Relaxed surfaces of Rb2SnTe3 (P-1)

Miller indices refer to the conventional cell with roughly a = 7.8 Å, b = 8.2 Å, c = 9.4 Å, alpha = 74.0°, beta = 73.5°, gamma = 67.0°. A slab's termination, or an adsorbate's site, needn't be the most stable one. Unless it was free, the lattice is the bulk crystal's, which may come from another functional.

A (001) slab (8 Rb, 4 Sn and 12 Te atoms), relaxed in r2SCAN+rVV10:
24
Lattice="7.4778 0 0 3.0496 7.5025 0 0 0 32.8469" pbc="T T F"
Te 5.454 1.626 7.883
Rb 1.675 1.914 8.24
Te 9.019 5.004 9.992
Sn 5.438 0.13 10.118
Rb 5.228 4.399 10.312
Te 2.984 0.471 11.481
Te 6.961 1.37 12.209
Rb 7.923 4.819 13.522
Sn 4.518 1.7 13.567
Te 4.128 4.355 13.811
Rb 0.712 0.101 15.488
Te 4.412 0.145 15.777
Te 8.083 3.441 17.07
Rb 4.305 3.485 17.359
Te 3.939 6.734 19.036
Sn 7.976 1.887 19.28
Rb 7.622 6.27 19.325
Te 5.534 2.216 20.638
Te 2.033 3.116 21.366
Rb 2.839 6.69 22.535
Sn 7.057 3.456 22.729
Te 6.526 6.085 22.855
Rb 3.342 1.672 24.607
Te 7.04 1.96 24.964

A (110) slab (8 Rb, 4 Sn and 12 Te atoms), relaxed in r2SCAN+rVV10:
24
Lattice="8.7119 0 0 0.2693 9.5921 0 0 0 26.7415" pbc="T T F"
Rb 0.26 8.63 8.218
Te 2.438 1.76 8.326
Te 3.715 6.93 8.441
Rb 5.413 3.685 9.215
Sn 4.024 9.461 9.707
Te 8.423 5.618 10.106
Te 6.269 0.415 10.567
Sn 2.275 6.144 10.748
Rb 0.561 2.389 11.585
Te 2.54 8.696 11.989
Te 3.612 4.407 12.328
Rb 6.169 7.009 12.736
Rb 4.762 1.241 14.006
Te 7.32 3.842 14.413
Te 8.662 9.145 14.753
Rb 1.659 5.86 15.157
Sn 8.657 2.105 15.993
Te 4.663 7.834 16.174
Te 2.509 2.632 16.636
Sn 7.177 8.38 17.034
Rb 5.519 4.564 17.527
Te 7.217 1.319 18.3
Te 8.494 6.489 18.415
Rb 2.229 9.211 18.524

A (101) slab (8 Rb, 4 Sn and 12 Te atoms), relaxed in r2SCAN+rVV10:
24
Lattice="8.0986 0 0 -0.2099 10.509 0 0 0 25.6215" pbc="T T F"
Te 3.3 8.767 7.947
Rb 5.888 1.021 8.015
Te 1.632 2.46 8.1
Rb 0.506 6.511 8.593
Te 5.591 4.497 9.017
Sn 2.109 0.003 9.424
Sn 3.278 3.632 10.091
Te 7.685 9.595 10.488
Rb 4.777 7.408 11.083
Te 3.788 1.198 11.403
Te 1.835 5.24 11.725
Rb 7.458 2.521 11.769
Te 6.193 5.338 13.897
Rb 0.57 8.058 13.852
Te 4.239 9.38 14.218
Rb 3.251 3.171 14.539
Te 0.343 0.984 15.133
Sn 4.749 6.947 15.531
Sn 6.129 0.067 16.198
Te 2.436 6.081 16.604
Rb 7.522 4.068 17.029
Te 6.395 8.118 17.521
Rb 2.14 9.557 17.606
Te 4.727 1.812 17.675

A (111) slab (8 Rb, 4 Sn and 12 Te atoms), relaxed in r2SCAN+rVV10:
24
Lattice="8.7119 0 0 4.0703 9.691 0 0 0 27.0673" pbc="T T F"
Rb 9.315 2.896 8.227
Te 8.835 6.423 8.648
Te 4.298 8.401 8.581
Rb 4.971 0.2 9.572
Te 3.84 3.913 9.647
Sn 11.337 6.335 9.628
Sn 4.319 9.449 11.194
Te 7.569 2.092 11.273
Rb 6.466 5.722 11.54
Te 11.468 7.398 12.289
Te 6.753 9.326 12.36
Rb 1.99 3.216 12.875
Rb 5.679 0.5 14.192
Te 4.987 4.081 14.707
Te 8.984 6.009 14.778
Rb 5.273 7.685 15.527
Te 8.813 1.624 15.794
Sn 7.421 3.958 15.873
Sn 9.115 7.072 17.439
Te 7.9 9.493 17.421
Rb 2.699 3.516 17.495
Te 11.616 6.984 18.419
Te 7.442 5.005 18.486
Rb 7.066 0.82 18.84

A (111) slab (12 Rb, 6 Sn and 18 Te atoms), relaxed in r2SCAN+rVV10:
36
Lattice="8.7119 0 0 4.0703 9.691 0 0 0 33.1057" pbc="T T F"
Rb 9.332 2.961 8.23
Te 4.193 8.477 8.551
Te 8.789 6.47 8.695
Rb 5.048 0.278 9.49
Te 3.814 3.978 9.692
Sn 11.295 6.39 9.657
Sn 4.325 9.519 11.161
Te 7.602 2.177 11.276
Rb 6.438 5.739 11.583
Te 6.799 9.377 12.235
Te 11.482 7.484 12.308
Rb 2.025 3.21 12.961
Rb 5.699 0.622 14.141
Te 8.928 6.02 14.615
Te 4.941 4.133 14.906
Rb 5.261 7.778 15.304
Te 8.791 1.654 15.879
Sn 7.447 3.999 15.888
Sn 9.203 7.17 17.218
Te 7.86 9.515 17.227
Rb 2.678 3.391 17.801
Te 2.998 7.036 18.199
Te 7.723 5.148 18.49
Rb 6.881 0.855 18.965
Rb 5.913 7.958 20.145
Te 5.169 3.684 20.798
Te 1.14 1.791 20.87
Rb 10.212 5.43 21.523
Te 9.049 8.992 21.83
Sn 3.614 1.65 21.944
Sn 5.355 4.778 23.448
Te 4.125 7.19 23.414
Rb 7.532 1.2 23.615
Te 7.862 4.699 24.411
Te 3.746 2.691 24.555
Rb 7.319 8.207 24.876

A (11-1) slab (12 Rb, 6 Sn and 18 Te atoms), relaxed in r2SCAN+rVV10:
36
Lattice="8.7119 0 0 -3.5316 13.1545 0 0 0 31.6608" pbc="T T F"
Te 6.099 0.315 8.044
Rb 0.092 10.933 9.07
Te 3.556 9.588 10.144
Sn 3.897 12.432 10.108
Rb 4.014 2.133 10.404
Te 1.23 0.006 10.748
Te -0.398 9.153 12.2
Rb 5.319 7.118 12.29
Te 2.442 4.831 12.363
Sn 2.146 9.966 12.547
Te 2.427 12.801 12.522
Rb -0.068 2.289 13.41
Rb -2.644 11.493 14.011
Sn 3.749 3.882 14.525
Te 3.461 9.07 14.745
Te 3.417 1.054 14.766
Te 6.296 4.707 14.875
Rb 0.483 6.942 14.943
Rb 1.737 11.684 16.718
Te 8.167 0.764 16.786
Te 2.335 4.417 16.894
Te -1.241 9.556 16.915
Sn 2.003 1.589 17.136
Rb 4.864 7.132 17.649
Rb 5.82 3.182 18.251
Te -0.207 5.825 19.139
Sn 0.074 8.66 19.113
Te 3.31 0.64 19.298
Rb 5.613 11.508 19.37
Te 2.618 9.472 19.461
Te 4.522 5.465 20.913
Rb 1.738 3.338 21.257
Te -1.336 9.037 21.517
Sn 7.035 6.194 21.553
Rb 2.128 7.693 22.591
Te -0.347 5.156 23.617

A (211) slab (12 Rb, 6 Sn and 18 Te atoms), relaxed in r2SCAN+rVV10:
36
Lattice="10.7452 0 0 -2.8421 12.8293 0 0 0 27.392" pbc="T T F"
Te 6.969 4.976 7.851
Te 6.675 0.679 9.541
Sn 7.916 3.08 9.702
Te -0.13 3.126 9.926
Rb -0.743 6.705 9.949
Sn 5.828 6.351 10.016
Rb 7.303 12.363 10.016
Rb 3.628 2.744 10.054
Te 3.121 6.33 10.081
Rb 3.546 9.939 10.147
Te 7.011 8.753 10.401
Te 0.029 11.533 11.602
Te 6.801 4.444 11.915
Rb 6.066 0.881 13.298
Rb -0.664 3.71 13.603
Te -0.239 7.403 13.621
Te 6.907 12.811 13.623
Sn 1.699 0.213 13.699
Sn 0.935 9.826 13.693
Te 2.873 2.636 13.771
Rb 3.298 6.329 13.79
Te 3.629 10.057 13.769
Rb 7.312 9.158 14.094
Te 6.578 5.595 15.477
Te -0.238 11.335 15.79
Te 6.368 1.286 16.991
Rb 9.833 0.1 17.245
Te -0.488 3.709 17.311
Rb -0.995 7.295 17.338
Rb 3.377 3.334 17.443
Sn 7.551 3.688 17.376
Rb 3.234 10.506 17.376
Te 2.763 6.913 17.466
Sn 5.463 6.959 17.69
Te 6.704 9.36 17.851
Te 6.41 5.063 19.541

A (212) slab (16 Rb, 8 Sn and 24 Te atoms), relaxed in r2SCAN+rVV10:
48
Lattice="10.5111 0 0 -3.2118 14.7219 0 0 0 30.0347" pbc="T T F"
Te 6.162 7.536 8.159
Rb -0.322 8.557 8.239
Te 1.912 5.761 8.664
Sn 3.618 7.69 9.442
Te 2.67 10.201 9.474
Rb 4.617 3.603 9.704
Rb 6.029 10.812 10.609
Te 8.052 4.192 10.664
Sn 7.204 6.749 10.652
Te 2.679 14.657 11.283
Rb 9.99 1.302 11.42
Te -1.673 8.699 11.596
Te -1.589 13.061 11.837
Te 4.738 6.898 11.984
Rb 0.524 5.767 12.136
Sn 3.425 0.17 12.652
Te 2.604 2.749 12.719
Rb 1.148 10.763 12.852
Sn 3.769 14.028 13.827
Rb 5.976 3.709 13.854
Te 4.608 11.462 13.917
Rb 6.683 8.562 14.7
Te 8.581 1.281 14.767
Te 2.437 7.516 14.875
Te 1.299 14.105 15.159
Te 8.878 5.618 15.268
Rb 7.564 13.059 15.335
Te -0.872 10.159 16.118
Rb 0.972 3.19 16.181
Sn -0.033 7.593 16.207
Rb 2.588 10.858 17.183
Te 4.344 4.15 17.316
Sn 3.523 6.729 17.383
Rb 6.424 1.132 17.899
Te 2.209 0.001 18.05
Te 5.325 8.56 18.198
Te 5.409 12.922 18.439
Rb 7.469 5.598 18.615
Te 1.057 6.964 18.752
Sn 10.254 0.151 19.383
Te 9.407 2.707 19.371
Rb -2.293 10.81 19.426
Rb 2.33 3.296 20.331
Te 1.066 11.42 20.561
Sn 0.118 13.932 20.593
Te 5.036 1.138 21.371
Rb 4.058 13.064 21.796
Te -2.426 14.085 21.876

A (212) slab (24 Rb, 12 Sn and 36 Te atoms), relaxed in r2SCAN+rVV10:
72
Lattice="10.5111 0 0 -3.2118 14.7219 0 0 0 36.6237" pbc="T T F"
Te 6.16 7.574 8.144
Rb -0.296 8.513 8.199
Te 1.936 5.739 8.676
Sn 3.628 7.679 9.457
Te 2.665 10.185 9.491
Rb 4.608 3.564 9.732
Te 8.083 4.19 10.536
Sn 7.226 6.746 10.609
Rb 6.053 10.804 10.56
Te 2.667 14.719 11.334
Rb 10.017 1.304 11.433
Te -1.639 8.692 11.548
Te -1.588 13.066 11.939
Te 4.781 6.874 11.982
Rb 0.489 5.732 12.131
Sn 3.419 0.193 12.728
Te 2.599 2.768 12.773
Rb 1.146 10.767 12.861
Rb 6.061 3.664 13.742
Sn 3.797 14.057 13.849
Te 4.635 11.488 13.858
Rb 6.754 8.592 14.64
Te 2.408 7.563 14.735
Te 8.65 1.281 14.78
Te 1.347 14.143 15.225
Te 8.854 5.62 15.31
Rb 7.547 13.015 15.435
Sn -0.011 7.589 16.165
Te -0.852 10.147 16.231
Rb 0.978 3.265 16.254
Rb 2.64 10.942 17.026
Te 4.45 4.108 17.086
Sn 3.619 6.673 17.161
Rb 6.542 1.206 17.899
Te 2.209 0.107 18.021
Te 5.292 8.608 18.037
Te 1.204 6.722 18.602
Te 5.42 12.942 18.587
Rb 7.382 5.622 18.725
Sn 10.304 0.155 19.463
Te 9.473 2.72 19.538
Rb 8.072 10.608 19.598
Rb 2.434 3.563 20.37
Te 1.053 11.403 20.393
Sn 0.212 13.961 20.459
Rb 3.165 8.535 21.188
Te 5.07 1.208 21.314
Te -1.146 7.407 21.399
Te 5.274 5.547 21.843
Te -2.207 13.987 21.889
Rb 3.958 12.958 21.984
Sn 6.915 7.493 22.774
Te 6.077 10.062 22.766
Rb 7.863 3.165 22.882
Rb -0.946 10.783 23.763
Te 0.813 4.06 23.851
Sn -0.006 6.635 23.896
Rb 2.924 1.096 24.493
Te 5.93 14.677 24.642
Te 1.789 8.485 24.684
Te 1.84 12.858 25.076
Rb 3.907 5.524 25.191
Te 8.045 6.831 25.289
Sn 6.697 0.082 26.015
Te 5.84 2.638 26.088
Rb 4.658 10.746 26.063
Rb 9.316 3.264 26.892
Te -2.465 11.366 27.132
Sn 7.083 13.871 27.167
Te 1.476 1.089 27.948
Rb 0.497 13.037 28.425
Te 4.551 13.976 28.48

A (-111) slab (12 Rb, 6 Sn and 18 Te atoms), relaxed in r2SCAN+rVV10 with the first 14 atoms held:
36
Lattice="10.7452 0 0 4.5164 12.1126 0 0 0 29.1103" pbc="T T F"
Te 7.814 7.362 12.497
Te 11.211 4.145 12.696
Te 11.728 9.821 13.16
Rb 4.361 8.27 13.326
Te 3.507 0.153 14.03
Sn 6.209 0.187 14.159
Rb 10.548 0.815 14.437
Rb 8.1 4.334 14.673
Sn 12.439 4.962 14.952
Te 4.396 4.996 15.08
Rb 8.059 8.992 15.784
Te 11.437 7.441 15.95
Te 7.438 1.004 16.414
Te 4.605 9.899 16.613
Rb 4.251 9.536 7.938
Te 7.747 8.149 8.123
Te 11.636 10.514 8.757
Te 3.898 6.46 10.104
Sn 6.433 7.252 10.221
Rb 10.88 7.175 10.415
Rb 8.594 10.683 10.805
Sn 12.85 11.304 11.019
Te 4.816 11.255 11.163
Rb 3.884 3.221 11.9
Te 7.303 1.668 12.005
Te 11.345 3.481 17.105
Rb 4.019 1.928 17.21
Te 7.604 6.007 17.947
Sn 10.315 5.958 18.091
Rb 3.825 6.579 18.305
Rb 12.285 10.086 18.695
Sn 5.987 10.009 18.89
Te 8.522 10.801 19.007
Te 11.528 6.747 20.354
Te 4.673 9.112 20.987
Rb 8.169 7.725 21.172
